Relaxed structures: Fd-3m Mg2GeO4(110) on Amm2 KNbO3(010)

1 cell of Mg2GeO4(110) on 2 of KNbO3(010), with [1-10] along [001]; the film is strained by −1.9% and −3.5% in the plane and +2.0% along its normal. The learned potential PET-MAD placed the film on the substrate, for up to three pairs of terminations. DFT then relaxed up to 6 Å on each side of the interface, with the rest of the substrate held and the rest of the film rigid, and the same atoms of each slab alone.

The strained slab of Fd-3m Mg2GeO4(110) alone (14 Ge, 28 Mg and 56 O atoms), relaxed in r2SCAN+rVV10:
98
Lattice="0 5.7014 0 -7.9309 0 0 0 0 34.56" pbc="T T F"
Mg -3.868 4.208 6.839
O -2.006 4.207 6.856
O -5.742 4.208 6.968
O -4.01 2.76 8.291
Mg -6.135 2.897 8.306
Ge -1.072 4.207 8.291
Mg -6.135 5.518 8.306
O -4.01 5.656 8.292
O -0.115 2.754 8.407
O -0.116 5.66 8.407
Ge -3.179 1.357 8.746
O -5.927 1.357 9.763
Mg -0.04 1.356 9.775
Mg -4.042 4.207 9.84
O -6.014 4.208 9.878
O -2.065 4.207 9.865
O -2.036 1.357 9.994
Ge -5.072 1.356 11.338
O -4.045 2.794 11.317
Ge -6.984 4.207 11.346
O -4.043 5.62 11.318
O -0.02 2.74 11.351
Mg -2.012 2.818 11.366
Mg -2.013 5.597 11.367
O -0.021 5.674 11.352
O -5.984 1.353 12.85
O -2.068 1.36 12.815
Mg -0.061 1.356 12.832
O -6.033 4.21 12.85
Mg -4.025 4.207 12.833
O -2.018 4.204 12.816
Ge -3.013 1.35 14.315
Mg -6.009 2.782 14.315
O -4 2.803 14.315
O -0.086 2.76 14.315
Ge -1.072 4.213 14.316
Mg -6.008 5.633 14.315
O -4.013 5.599 14.315
O -0.073 5.666 14.315
O -5.983 1.353 15.781
O -2.067 1.359 15.815
Mg -0.059 1.356 15.798
O -6.033 4.211 15.78
Mg -4.027 4.207 15.797
O -2.019 4.204 15.815
Ge -5.038 1.363 17.281
O -0.047 2.748 17.28
O -4.039 2.816 17.28
Mg -2.043 2.783 17.28
Ge -6.979 4.201 17.28
O -4.052 5.611 17.28
Mg -2.043 5.633 17.28
O -0.034 5.654 17.28
O -2.068 1.36 18.745
O -2.018 4.204 18.746
O -5.984 1.353 18.78
Mg -0.061 1.356 18.762
O -6.033 4.21 18.78
Mg -4.025 4.207 18.763
Ge -3.013 1.35 20.245
Mg -6.009 2.782 20.245
O -4 2.803 20.245
O -0.086 2.76 20.245
Ge -1.072 4.213 20.246
Mg -6.008 5.633 20.245
O -4.013 5.599 20.245
O -0.073 5.666 20.245
O -5.983 1.353 21.711
O -2.067 1.359 21.745
Mg -0.059 1.356 21.728
O -6.033 4.211 21.71
Mg -4.027 4.207 21.727
O -2.019 4.204 21.745
Ge -5.073 1.355 23.223
O -0.02 2.74 23.203
O -4.044 2.791 23.237
Mg -2.013 2.817 23.193
Ge -6.985 4.208 23.213
O -4.042 5.623 23.236
Mg -2.013 5.597 23.191
O -0.021 5.674 23.203
O -2.031 1.356 24.566
O -6.013 4.209 24.678
Mg -4.043 4.207 24.703
O -2.067 4.207 24.694
O -5.93 1.357 24.793
Mg -0.037 1.356 24.777
Ge -3.144 1.358 25.84
O -0.12 2.75 26.151
Mg -6.131 2.894 26.243
Mg -6.13 5.525 26.246
O -0.117 5.664 26.151
O -4.008 2.755 26.263
Ge -1.071 4.208 26.264
O -4.01 5.662 26.26
O -5.736 4.206 27.584
Mg -3.864 4.208 27.674
O -2.007 4.209 27.698
